Relaxed structures from a DFT study of MoH2Cp2 adsorbed on Mo(110) precovered with 1.1 (Cp) per nm²

They can include metastable forms and reference structures, such as a clean host or a free molecule. Learned potentials proposed many of the starting structures, and made any amorphous part.

A slab (C20H22Mo101), relaxed in rev-vdW-DF2 with the first 50 atoms held:
143
Lattice="13.6343 0 0 -4.5448 12.8545 0 0 0 25" pbc="T T F"
Mo 0 0 6
Mo 2.727 0 6
Mo 5.454 0 6
Mo 8.181 0 6
Mo 10.907 0 6
Mo -0.909 2.571 6
Mo 1.818 2.571 6
Mo 4.545 2.571 6
Mo 7.272 2.571 6
Mo 9.998 2.571 6
Mo -1.818 5.142 6
Mo 0.909 5.142 6
Mo 3.636 5.142 6
Mo 6.363 5.142 6
Mo 9.089 5.142 6
Mo -2.727 7.713 6
Mo 0 7.713 6
Mo 2.727 7.713 6
Mo 5.454 7.713 6
Mo 8.181 7.713 6
Mo -3.636 10.284 6
Mo -0.909 10.284 6
Mo 1.818 10.284 6
Mo 4.545 10.284 6
Mo 7.272 10.284 6
Mo 0.909 1.286 8.226
Mo 3.636 1.286 8.226
Mo 6.363 1.286 8.226
Mo 9.089 1.286 8.226
Mo 11.816 1.286 8.226
Mo 0 3.856 8.226
Mo 2.727 3.856 8.226
Mo 5.454 3.856 8.226
Mo 8.181 3.856 8.226
Mo 10.907 3.856 8.226
Mo -0.909 6.427 8.226
Mo 1.818 6.427 8.226
Mo 4.545 6.427 8.226
Mo 7.272 6.427 8.226
Mo 9.999 6.427 8.226
Mo -1.818 8.998 8.226
Mo 0.909 8.998 8.226
Mo 3.636 8.998 8.226
Mo 6.363 8.998 8.226
Mo 9.089 8.998 8.226
Mo -2.727 11.569 8.226
Mo 0 11.569 8.226
Mo 2.727 11.569 8.226
Mo 5.454 11.569 8.226
Mo 8.181 11.569 8.226
Mo 0.015 0.013 10.426
Mo 4.535 2.56 10.445
Mo 9.989 2.557 10.42
Mo 12.716 2.57 10.448
Mo 11.81 5.136 10.446
Mo 6.368 5.153 10.44
Mo 2.702 7.693 10.415
Mo 5.44 7.718 10.444
Mo 9.993 10.286 10.447
Mo -1.821 12.84 10.422
Mo 8.194 0.014 10.453
Mo 10.932 0.005 10.453
Mo 1.804 2.581 10.461
Mo 7.256 2.583 10.473
Mo 0.903 5.137 10.486
Mo 3.656 5.13 10.461
Mo 9.085 5.135 10.458
Mo -2.721 7.707 10.477
Mo -0.002 7.728 10.45
Mo 8.175 7.71 10.486
Mo -0.914 10.283 10.467
Mo 1.823 10.286 10.466
Mo 4.55 10.313 10.475
Mo 7.27 10.278 10.492
Mo 0.921 12.838 10.463
Mo 9.111 1.334 12.535
Mo 1.852 6.401 12.529
Mo 0.879 1.303 12.556
Mo 3.644 1.301 12.604
Mo 11.821 1.273 12.56
Mo 8.195 3.874 12.55
Mo 10.933 3.881 12.604
Mo 4.544 6.447 12.552
Mo 7.289 6.433 12.579
Mo 3.57 8.919 12.551
Mo -1.844 9.044 12.57
Mo 0.926 9.044 12.614
Mo -2.711 11.588 12.578
Mo -0.019 11.566 12.577
Mo 8.228 11.584 12.622
Mo 6.315 1.273 12.705
Mo -0.041 3.836 12.714
Mo 2.751 3.809 12.703
Mo 5.476 3.897 12.702
Mo 10.01 6.394 12.705
Mo -0.877 6.484 12.708
Mo 6.33 8.997 12.711
Mo 9.102 9.026 12.688
Mo 5.435 11.528 12.746
Mo 2.739 11.658 12.767
H 7.575 8.513 14.125
H 6.949 11.954 14.101
C 4.769 1.535 14.639
C 3.534 2.405 14.645
C 12.028 4.129 14.642
C 10.79 4.996 14.644
C 4.047 8.991 14.7
C 2.692 9.553 14.658
C 5.023 10.135 14.68
C 4.173 11.4 14.699
C 5.925 2.458 14.754
C 4.013 3.804 14.755
C -0.454 5.055 14.757
C 11.264 6.396 14.76
Mo 7.493 10.273 14.789
C 2.754 11.02 14.848
C 5.447 3.809 14.941
C -0.934 6.407 14.94
H 1.84 8.987 15.069
H 4.753 0.619 15.237
H 6.888 2.147 15.17
H 12.015 3.216 15.245
H 3.399 4.609 15.173
H 0.505 4.747 15.185
H 9.936 4.671 15.245
H 10.646 7.19 15.19
H 2.682 2.083 15.252
H 4.288 8.078 15.252
H 4.539 12.26 15.27
H 6.008 4.605 15.426
H -0.385 7.196 15.45
H -3.896 12.199 15.49
H -3.288 9.571 15.595
H 5.676 10.11 15.613
H 2.108 11.516 15.578
C 9.451 10.03 16.006
C 9.133 11.423 15.951
C 7.91 11.627 16.675
C 8.427 9.377 16.764
H 7.407 12.578 16.831
H 8.368 8.313 16.978
C 7.493 10.364 17.18
H 6.591 10.176 17.759

A slab (C20H22Mo101), relaxed in rev-vdW-DF2 with the first 50 atoms held:
143
Lattice="13.6343 0 0 -4.5448 12.8545 0 0 0 25" pbc="T T F"
Mo 0 0 6
Mo 2.727 0 6
Mo 5.454 0 6
Mo 8.181 0 6
Mo 10.907 0 6
Mo -0.909 2.571 6
Mo 1.818 2.571 6
Mo 4.545 2.571 6
Mo 7.272 2.571 6
Mo 9.998 2.571 6
Mo -1.818 5.142 6
Mo 0.909 5.142 6
Mo 3.636 5.142 6
Mo 6.363 5.142 6
Mo 9.089 5.142 6
Mo -2.727 7.713 6
Mo 0 7.713 6
Mo 2.727 7.713 6
Mo 5.454 7.713 6
Mo 8.181 7.713 6
Mo -3.636 10.284 6
Mo -0.909 10.284 6
Mo 1.818 10.284 6
Mo 4.545 10.284 6
Mo 7.272 10.284 6
Mo 0.909 1.286 8.226
Mo 3.636 1.286 8.226
Mo 6.363 1.286 8.226
Mo 9.089 1.286 8.226
Mo 11.816 1.286 8.226
Mo 0 3.856 8.226
Mo 2.727 3.856 8.226
Mo 5.454 3.856 8.226
Mo 8.181 3.856 8.226
Mo 10.907 3.856 8.226
Mo -0.909 6.427 8.226
Mo 1.818 6.427 8.226
Mo 4.545 6.427 8.226
Mo 7.272 6.427 8.226
Mo 9.999 6.427 8.226
Mo -1.818 8.998 8.226
Mo 0.909 8.998 8.226
Mo 3.636 8.998 8.226
Mo 6.363 8.998 8.226
Mo 9.089 8.998 8.226
Mo -2.727 11.569 8.226
Mo 0 11.569 8.226
Mo 2.727 11.569 8.226
Mo 5.454 11.569 8.226
Mo 8.181 11.569 8.226
Mo 0.015 0.013 10.425
Mo 4.535 2.56 10.445
Mo 9.988 2.557 10.419
Mo 12.716 2.57 10.447
Mo 11.81 5.136 10.446
Mo 6.368 5.153 10.44
Mo 2.702 7.693 10.416
Mo 5.441 7.718 10.445
Mo 9.993 10.284 10.447
Mo -1.821 12.84 10.422
Mo 8.193 0.014 10.452
Mo 10.931 0.005 10.452
Mo 1.804 2.581 10.46
Mo 7.255 2.583 10.472
Mo 0.903 5.137 10.486
Mo 3.656 5.131 10.461
Mo 9.085 5.136 10.458
Mo -2.721 7.707 10.478
Mo -0.002 7.727 10.45
Mo 8.175 7.711 10.487
Mo -0.915 10.282 10.467
Mo 1.823 10.286 10.467
Mo 4.55 10.312 10.476
Mo 7.27 10.277 10.491
Mo 0.921 12.837 10.463
Mo 9.11 1.333 12.534
Mo 8.195 3.874 12.55
Mo 1.853 6.401 12.53
Mo 0.88 1.304 12.555
Mo 3.644 1.3 12.603
Mo 11.821 1.273 12.559
Mo 10.932 3.878 12.602
Mo 4.545 6.447 12.553
Mo 7.288 6.433 12.579
Mo 3.571 8.919 12.553
Mo -1.845 9.042 12.572
Mo 0.924 9.043 12.612
Mo -2.712 11.586 12.58
Mo -0.02 11.565 12.578
Mo 8.229 11.585 12.614
Mo 6.315 1.273 12.705
Mo -0.041 3.834 12.713
Mo 2.752 3.81 12.702
Mo 5.476 3.897 12.702
Mo 10.009 6.392 12.706
Mo -0.878 6.481 12.708
Mo 6.332 9.001 12.719
Mo 9.101 9.022 12.691
Mo 5.434 11.531 12.743
Mo 2.738 11.656 12.767
H 7.577 8.532 14.136
H 6.952 11.974 14.089
C 4.768 1.535 14.639
C 3.532 2.404 14.645
C 12.031 4.118 14.641
C 10.791 4.981 14.645
C 4.057 9.001 14.703
C 2.701 9.562 14.661
C 5.032 10.146 14.683
C 4.179 11.41 14.699
C 5.923 2.458 14.754
C 4.011 3.803 14.756
C -0.452 5.048 14.755
C 11.26 6.381 14.761
Mo 7.501 10.294 14.788
C 2.762 11.029 14.849
C 5.444 3.809 14.941
C -0.937 6.398 14.939
H 1.848 8.997 15.071
H 4.752 0.618 15.237
H 6.887 2.148 15.168
H 12.021 3.204 15.242
H 3.396 4.607 15.174
H 0.508 4.743 15.182
H 9.937 4.654 15.245
H 10.639 7.168 15.195
H 2.68 2.08 15.251
H 4.298 8.09 15.257
H 4.544 12.272 15.267
H 6.006 4.606 15.426
H -3.6 11.922 15.396
H -0.391 7.188 15.452
H 5.684 10.126 15.617
H 2.115 11.525 15.578
H 10.178 9.248 15.732
C 9.294 11.301 15.895
C 9.364 9.883 16.07
C 8.121 11.771 16.564
H 7.78 12.803 16.603
C 8.229 9.482 16.851
H 7.992 8.47 17.168
C 7.477 10.655 17.154
H 6.549 10.684 17.723

A slab (C20H22Mo101), relaxed in rev-vdW-DF2 with the first 50 atoms held:
143
Lattice="13.6343 0 0 -4.5448 12.8545 0 0 0 25" pbc="T T F"
Mo 0 0 6
Mo 2.727 0 6
Mo 5.454 0 6
Mo 8.181 0 6
Mo 10.907 0 6
Mo -0.909 2.571 6
Mo 1.818 2.571 6
Mo 4.545 2.571 6
Mo 7.272 2.571 6
Mo 9.998 2.571 6
Mo -1.818 5.142 6
Mo 0.909 5.142 6
Mo 3.636 5.142 6
Mo 6.363 5.142 6
Mo 9.089 5.142 6
Mo -2.727 7.713 6
Mo 0 7.713 6
Mo 2.727 7.713 6
Mo 5.454 7.713 6
Mo 8.181 7.713 6
Mo -3.636 10.284 6
Mo -0.909 10.284 6
Mo 1.818 10.284 6
Mo 4.545 10.284 6
Mo 7.272 10.284 6
Mo 0.909 1.286 8.226
Mo 3.636 1.286 8.226
Mo 6.363 1.286 8.226
Mo 9.089 1.286 8.226
Mo 11.816 1.286 8.226
Mo 0 3.856 8.226
Mo 2.727 3.856 8.226
Mo 5.454 3.856 8.226
Mo 8.181 3.856 8.226
Mo 10.907 3.856 8.226
Mo -0.909 6.427 8.226
Mo 1.818 6.427 8.226
Mo 4.545 6.427 8.226
Mo 7.272 6.427 8.226
Mo 9.999 6.427 8.226
Mo -1.818 8.998 8.226
Mo 0.909 8.998 8.226
Mo 3.636 8.998 8.226
Mo 6.363 8.998 8.226
Mo 9.089 8.998 8.226
Mo -2.727 11.569 8.226
Mo 0 11.569 8.226
Mo 2.727 11.569 8.226
Mo 5.454 11.569 8.226
Mo 8.181 11.569 8.226
Mo 10.892 0.008 10.417
Mo -0.901 2.567 10.442
Mo 4.554 2.563 10.43
Mo 0.931 5.171 10.413
Mo 8.183 7.722 10.431
Mo 10.909 7.7 10.447
Mo 1.806 10.272 10.441
Mo 9.991 10.265 10.428
Mo 2.712 0.018 10.484
Mo 5.453 0.006 10.49
Mo 8.194 0.004 10.454
Mo 1.836 2.573 10.468
Mo 7.273 2.569 10.458
Mo 10.008 2.584 10.453
Mo 3.652 5.119 10.461
Mo 6.35 5.131 10.454
Mo 9.089 5.124 10.473
Mo 11.81 5.136 10.453
Mo -0.003 7.716 10.452
Mo 2.761 7.699 10.477
Mo 5.47 7.711 10.482
Mo -0.919 10.303 10.462
Mo 4.522 10.282 10.474
Mo 7.241 10.299 10.483
Mo 9.083 12.835 10.462
Mo 9.124 8.971 12.543
Mo 9.045 1.232 12.632
Mo 6.354 1.303 12.615
Mo 11.853 1.329 12.572
Mo 8.224 3.824 12.62
Mo 0.004 3.928 12.55
Mo 2.716 3.871 12.567
Mo 5.513 3.895 12.638
Mo -0.924 6.438 12.601
Mo 10.058 6.403 12.603
Mo 1.815 6.455 12.56
Mo -1.823 8.967 12.587
Mo 0.872 9.01 12.557
Mo 3.634 9.023 12.619
Mo 6.379 8.961 12.61
Mo 8.185 11.54 12.587
Mo 0.913 1.317 12.735
Mo 3.694 1.324 12.688
Mo 10.9 3.8 12.703
Mo 7.331 6.454 12.653
Mo -2.765 11.487 12.662
Mo 2.662 11.537 12.681
Mo -0.086 11.577 12.666
Mo 5.513 11.581 12.739
Mo 4.497 6.403 12.78
H -3.668 11.95 14.292
H 3.195 1.671 14.509
C 6.804 4.882 14.547
C 9.325 0.135 14.638
C 7.806 0.203 14.553
C 11.976 2.532 14.624
C 12.776 1.264 14.669
C 0.669 3.071 14.664
C -0.677 3.652 14.686
C 5.292 4.991 14.667
C 3.905 10.795 14.695
Mo 2.413 0.046 14.819
C 7.35 6.23 14.805
C 6.235 7.156 14.777
C 2.758 11.691 14.81
C 0.58 1.603 14.871
C 4.975 6.417 14.9
C 5.149 11.569 14.855
H 7.273 1.036 15.044
H 7.333 4.031 15.011
H 1.525 3.615 15.082
H 6.336 8.189 15.141
H 3.836 9.759 15.067
H 0.129 10.736 15.063
H 12.384 0.38 15.183
H 9.879 0.892 15.204
H 11.075 2.592 15.249
H 4.715 4.237 15.214
H -0.887 4.55 15.271
H 8.283 6.412 15.341
H 1.931 11.478 15.483
H 4.175 6.736 15.572
H 5.931 11.269 15.556
C -0.549 11.356 15.661
H 1.052 1.236 15.831
H -2.334 10.018 15.793
H 5.158 0.376 16.082
C -1.847 10.947 16.079
C -0.287 12.639 16.227
C -2.393 11.97 16.912
C 3.125 0.168 17.006
H -3.358 11.937 17.412
H 3.031 1.083 17.586

A slab (C20H22Mo101), relaxed in rev-vdW-DF2 with the first 50 atoms held:
143
Lattice="13.6343 0 0 -4.5448 12.8545 0 0 0 25" pbc="T T F"
Mo 0 0 6
Mo 2.727 0 6
Mo 5.454 0 6
Mo 8.181 0 6
Mo 10.907 0 6
Mo -0.909 2.571 6
Mo 1.818 2.571 6
Mo 4.545 2.571 6
Mo 7.272 2.571 6
Mo 9.998 2.571 6
Mo -1.818 5.142 6
Mo 0.909 5.142 6
Mo 3.636 5.142 6
Mo 6.363 5.142 6
Mo 9.089 5.142 6
Mo -2.727 7.713 6
Mo 0 7.713 6
Mo 2.727 7.713 6
Mo 5.454 7.713 6
Mo 8.181 7.713 6
Mo -3.636 10.284 6
Mo -0.909 10.284 6
Mo 1.818 10.284 6
Mo 4.545 10.284 6
Mo 7.272 10.284 6
Mo 0.909 1.286 8.226
Mo 3.636 1.286 8.226
Mo 6.363 1.286 8.226
Mo 9.089 1.286 8.226
Mo 11.816 1.286 8.226
Mo 0 3.856 8.226
Mo 2.727 3.856 8.226
Mo 5.454 3.856 8.226
Mo 8.181 3.856 8.226
Mo 10.907 3.856 8.226
Mo -0.909 6.427 8.226
Mo 1.818 6.427 8.226
Mo 4.545 6.427 8.226
Mo 7.272 6.427 8.226
Mo 9.999 6.427 8.226
Mo -1.818 8.998 8.226
Mo 0.909 8.998 8.226
Mo 3.636 8.998 8.226
Mo 6.363 8.998 8.226
Mo 9.089 8.998 8.226
Mo -2.727 11.569 8.226
Mo 0 11.569 8.226
Mo 2.727 11.569 8.226
Mo 5.454 11.569 8.226
Mo 8.181 11.569 8.226
Mo 0.008 0.011 10.428
Mo 8.212 0.006 10.443
Mo 4.543 2.559 10.428
Mo 12.705 2.568 10.445
Mo 0.903 5.149 10.438
Mo 6.378 5.151 10.445
Mo 2.719 7.68 10.432
Mo 5.441 7.714 10.437
Mo 8.17 7.737 10.442
Mo 10.894 7.715 10.45
Mo 6.377 12.843 10.419
Mo 2.719 0.011 10.467
Mo 1.803 2.587 10.477
Mo 7.257 2.581 10.457
Mo 9.979 2.579 10.461
Mo -1.809 5.142 10.466
Mo 3.653 5.117 10.468
Mo 9.103 5.14 10.457
Mo -0.013 7.728 10.469
Mo -3.635 10.287 10.454
Mo -0.911 10.289 10.462
Mo 1.823 10.28 10.477
Mo 4.538 10.303 10.474
Mo 7.268 10.284 10.498
Mo 0.93 12.84 10.469
Mo 9.058 1.31 12.533
Mo 2.721 3.839 12.546
Mo 1.802 6.391 12.533
Mo 6.361 1.249 12.565
Mo 3.628 1.271 12.569
Mo 11.832 1.329 12.577
Mo 7.246 6.392 12.594
Mo 10.017 6.441 12.557
Mo -0.92 6.495 12.573
Mo 3.572 8.886 12.591
Mo -1.82 9.027 12.6
Mo 0.921 9.035 12.638
Mo -2.724 11.58 12.606
Mo -0.033 11.571 12.607
Mo 8.242 11.58 12.612
Mo 0.871 1.292 12.693
Mo 5.428 3.803 12.701
Mo 10.911 3.837 12.706
Mo 0.005 3.908 12.696
Mo 8.171 3.899 12.703
Mo 4.571 6.383 12.668
Mo 6.323 9.01 12.655
Mo 9.106 8.989 12.669
Mo 5.437 11.53 12.724
Mo 2.739 11.64 12.754
H 7.608 8.544 14.048
H 6.936 11.914 14.098
C 12.955 1.596 14.624
C 11.704 2.438 14.632
C 7.37 5.277 14.642
C 6.126 6.126 14.642
C 0.46 2.531 14.75
C 12.162 3.845 14.744
C 6.902 3.871 14.746
C 4.033 8.987 14.736
C 2.682 9.55 14.702
C 5.014 10.126 14.65
C 4.171 11.399 14.677
C 4.98 5.199 14.759
Mo 7.496 10.246 14.77
C 2.754 11.019 14.839
C -0.038 3.873 14.936
C 5.47 3.852 14.941
H 7.527 3.068 15.15
H 1.836 8.999 15.138
H 12.952 0.669 15.195
H 10.86 2.101 15.244
H 1.429 2.229 15.16
H 11.535 4.643 15.154
H 4.01 5.498 15.167
H 6.138 7.053 15.222
H 8.218 5.607 15.252
H 4.271 8.104 15.331
H 4.54 12.255 15.252
H 4.917 3.044 15.415
H 0.509 4.681 15.417
H 10.206 9.129 15.53
H 2.096 11.551 15.53
H 5.694 10.119 15.571
H -3.651 11.821 15.603
C 9.38 9.688 15.964
C 9.261 11.114 16.005
C 8.27 9.135 16.686
H 8.075 8.077 16.848
C 8.078 11.434 16.752
H 7.709 12.43 16.985
C 7.485 10.216 17.172
H 6.564 10.125 17.746

A slab (C20H22Mo101), relaxed in rev-vdW-DF2 with the first 50 atoms held:
143
Lattice="13.6343 0 0 -4.5448 12.8545 0 0 0 25" pbc="T T F"
Mo 0 0 6
Mo 2.727 0 6
Mo 5.454 0 6
Mo 8.181 0 6
Mo 10.907 0 6
Mo -0.909 2.571 6
Mo 1.818 2.571 6
Mo 4.545 2.571 6
Mo 7.272 2.571 6
Mo 9.998 2.571 6
Mo -1.818 5.142 6
Mo 0.909 5.142 6
Mo 3.636 5.142 6
Mo 6.363 5.142 6
Mo 9.089 5.142 6
Mo -2.727 7.713 6
Mo 0 7.713 6
Mo 2.727 7.713 6
Mo 5.454 7.713 6
Mo 8.181 7.713 6
Mo -3.636 10.284 6
Mo -0.909 10.284 6
Mo 1.818 10.284 6
Mo 4.545 10.284 6
Mo 7.272 10.284 6
Mo 0.909 1.286 8.226
Mo 3.636 1.286 8.226
Mo 6.363 1.286 8.226
Mo 9.089 1.286 8.226
Mo 11.816 1.286 8.226
Mo 0 3.856 8.226
Mo 2.727 3.856 8.226
Mo 5.454 3.856 8.226
Mo 8.181 3.856 8.226
Mo 10.907 3.856 8.226
Mo -0.909 6.427 8.226
Mo 1.818 6.427 8.226
Mo 4.545 6.427 8.226
Mo 7.272 6.427 8.226
Mo 9.999 6.427 8.226
Mo -1.818 8.998 8.226
Mo 0.909 8.998 8.226
Mo 3.636 8.998 8.226
Mo 6.363 8.998 8.226
Mo 9.089 8.998 8.226
Mo -2.727 11.569 8.226
Mo 0 11.569 8.226
Mo 2.727 11.569 8.226
Mo 5.454 11.569 8.226
Mo 8.181 11.569 8.226
Mo 2.747 0.013 10.428
Mo -0.896 2.583 10.408
Mo 4.524 2.57 10.436
Mo 6.358 5.115 10.447
Mo 0.918 5.168 10.439
Mo 2.753 7.712 10.434
Mo 8.175 7.701 10.421
Mo 4.528 10.263 10.413
Mo 6.366 12.852 10.449
Mo 5.463 0.003 10.453
Mo 8.188 0.003 10.458
Mo 1.803 2.58 10.484
Mo 7.284 2.559 10.474
Mo 9.982 2.578 10.476
Mo -1.808 5.129 10.457
Mo 3.638 5.138 10.46
Mo 9.075 5.154 10.455
Mo -2.721 7.715 10.486
Mo -0.004 7.726 10.46
Mo 5.474 7.696 10.482
Mo -0.93 10.29 10.467
Mo 1.809 10.284 10.458
Mo 7.268 10.27 10.464
Mo 9.992 10.284 10.489
Mo -4.526 12.852 10.467
Mo 10.86 3.876 12.545
Mo 3.63 9.005 12.548
Mo 0.937 1.244 12.565
Mo 6.412 1.242 12.588
Mo 3.667 1.285 12.557
Mo 11.804 1.304 12.552
Mo 5.458 3.864 12.616
Mo 1.815 6.42 12.61
Mo 10.023 6.41 12.556
Mo 9.065 8.936 12.641
Mo 0.89 9.036 12.554
Mo 6.354 9.02 12.559
Mo 0.011 11.588 12.593
Mo 2.72 11.572 12.585
Mo 5.417 11.59 12.588
Mo 9.123 1.249 12.75
Mo -0.025 3.839 12.676
Mo 8.15 3.829 12.717
Mo 2.68 3.87 12.671
Mo -0.883 6.43 12.678
Mo 4.582 6.406 12.668
Mo 7.296 6.433 12.694
Mo -1.845 9.032 12.724
Mo -2.65 11.619 12.668
Mo 8.165 11.571 12.742
H 8.404 9.327 14.411
H -3.241 12.128 14.422
C 0.666 6.182 14.643
C 12.406 0.44 14.651
C 11.011 0.944 14.676
C 1.423 3.913 14.736
C 6.596 4.102 14.657
C 5.355 4.948 14.662
C -0.489 5.254 14.722
C 1.896 5.318 14.652
C 6.454 11.404 14.663
C 5.569 12.608 14.673
C 7.737 5.045 14.755
C 5.806 6.355 14.758
H -1.149 8.6 14.764
Mo 9.841 10.403 14.796
C -0.014 3.9 14.907
C 7.238 6.388 14.936
C 7.866 11.824 14.87
H 13.222 1.021 15.097
H -1.461 5.555 15.127
H 6.118 10.476 15.139
H 2.037 3.107 15.151
H 8.712 4.75 15.154
H 5.177 7.159 15.155
H 10.764 1.812 15.296
H 6.6 3.184 15.251
H 4.513 4.612 15.272
H 2.732 5.639 15.279
H 0.677 7.087 15.258
H 4.684 12.595 15.317
H -0.575 3.118 15.417
H 7.786 7.211 15.39
C -1.933 9.122 15.366
H 10.178 7.513 15.692
H -0.993 11.12 15.74
H 8.372 11.458 15.818
C 10.548 8.503 15.948
C -1.781 10.408 15.975
C 9.973 9.412 16.884
C -2.849 10.597 16.9
H 9.094 9.228 17.497
H -3.002 11.472 17.527

A slab (C20H22Mo101), relaxed in rev-vdW-DF2 with the first 50 atoms held:
143
Lattice="13.6343 0 0 -4.5448 12.8545 0 0 0 30" pbc="T T F"
Mo 0 0 6
Mo 2.727 0 6
Mo 5.454 0 6
Mo 8.181 0 6
Mo 10.907 0 6
Mo -0.909 2.571 6
Mo 1.818 2.571 6
Mo 4.545 2.571 6
Mo 7.272 2.571 6
Mo 9.998 2.571 6
Mo -1.818 5.142 6
Mo 0.909 5.142 6
Mo 3.636 5.142 6
Mo 6.363 5.142 6
Mo 9.089 5.142 6
Mo -2.727 7.713 6
Mo 0 7.713 6
Mo 2.727 7.713 6
Mo 5.454 7.713 6
Mo 8.181 7.713 6
Mo -3.636 10.284 6
Mo -0.909 10.284 6
Mo 1.818 10.284 6
Mo 4.545 10.284 6
Mo 7.272 10.284 6
Mo 0.909 1.286 8.226
Mo 3.636 1.286 8.226
Mo 6.363 1.286 8.226
Mo 9.089 1.286 8.226
Mo 11.816 1.286 8.226
Mo 0 3.856 8.226
Mo 2.727 3.856 8.226
Mo 5.454 3.856 8.226
Mo 8.181 3.856 8.226
Mo 10.907 3.856 8.226
Mo -0.909 6.427 8.226
Mo 1.818 6.427 8.226
Mo 4.545 6.427 8.226
Mo 7.272 6.427 8.226
Mo 9.999 6.427 8.226
Mo -1.818 8.998 8.226
Mo 0.909 8.998 8.226
Mo 3.636 8.998 8.226
Mo 6.363 8.998 8.226
Mo 9.089 8.998 8.226
Mo -2.727 11.569 8.226
Mo 0 11.569 8.226
Mo 2.727 11.569 8.226
Mo 5.454 11.569 8.226
Mo 8.181 11.569 8.226
Mo 10.914 0.01 10.445
Mo 7.262 2.574 10.447
Mo 12.712 2.553 10.429
Mo 0.898 5.127 10.441
Mo 6.374 5.134 10.44
Mo 9.084 5.152 10.45
Mo 2.72 7.703 10.411
Mo -3.63 10.275 10.447
Mo -0.92 10.292 10.441
Mo 4.537 10.273 10.444
Mo -1.806 12.853 10.45
Mo 1.816 2.562 10.454
Mo 4.534 2.578 10.462
Mo 9.988 2.579 10.47
Mo 3.631 5.149 10.477
Mo 11.809 5.138 10.454
Mo -2.716 7.705 10.463
Mo 0.009 7.71 10.478
Mo 5.456 7.702 10.458
Mo 8.175 7.724 10.463
Mo 1.807 10.282 10.458
Mo 7.262 10.292 10.475
Mo -4.533 12.847 10.469
Mo 3.646 12.848 10.475
Mo 0.922 12.852 10.463
Mo 0.939 1.264 12.575
Mo 3.624 1.299 12.603
Mo 6.366 1.296 12.592
Mo 9.07 1.332 12.57
Mo 11.831 1.306 12.558
Mo 5.476 3.85 12.59
Mo 0.015 3.877 12.61
Mo 8.17 3.878 12.609
Mo 10.878 3.877 12.575
Mo 4.611 6.407 12.55
Mo 7.284 6.436 12.597
Mo 10.016 6.421 12.603
Mo -1.831 9.017 12.591
Mo 3.659 9.029 12.569
Mo 9.098 9.005 12.592
Mo 0.869 9.054 12.552
Mo -2.704 11.566 12.609
Mo 0.004 11.583 12.598
Mo 8.231 11.567 12.57
Mo 2.69 3.848 12.701
Mo -0.902 6.39 12.703
Mo 1.849 6.469 12.664
Mo 6.331 8.997 12.703
Mo 2.736 11.537 12.704
Mo 5.485 11.613 12.709
C 1.133 4.152 14.645
C -0.095 5.026 14.646
C 4.734 9.241 14.632
C 3.502 10.106 14.632
C 2.294 5.068 14.736
C 0.389 6.424 14.737
C 5.889 10.16 14.76
C 3.977 11.503 14.758
C 1.826 6.426 14.902
C 5.41 11.511 14.948
H 3.26 4.757 15.148
H 1.121 3.241 15.248
H -0.951 4.714 15.25
H -0.22 7.234 15.153
H 4.72 8.32 15.223
H 2.643 9.784 15.228
H 6.852 9.847 15.174
H 3.355 12.303 15.172
H 2.389 7.221 15.389
H 5.969 12.306 15.437
H 3.999 7.264 17.911
H 1.305 7.682 17.85
C 2.068 8.449 17.947
C 3.49 8.221 17.981
C 1.831 9.869 18.007
H 0.87 10.372 17.957
C 4.117 9.503 18.053
H 5.186 9.683 18.095
C 3.109 10.502 18.07
H 3.283 11.573 18.13
Mo 2.794 9.139 19.945
H 0.718 7.055 20.263
H 4.426 9.279 20.376
H 2.954 10.759 20.406
C 1.36 7.69 20.867
H 3.201 6.412 21.178
H 0.081 9.523 21.219
C 2.671 7.345 21.344
C 1.018 8.994 21.367
C 3.123 8.435 22.147
C 2.118 9.438 22.161
H 4.082 8.494 22.65
H 2.182 10.39 22.678
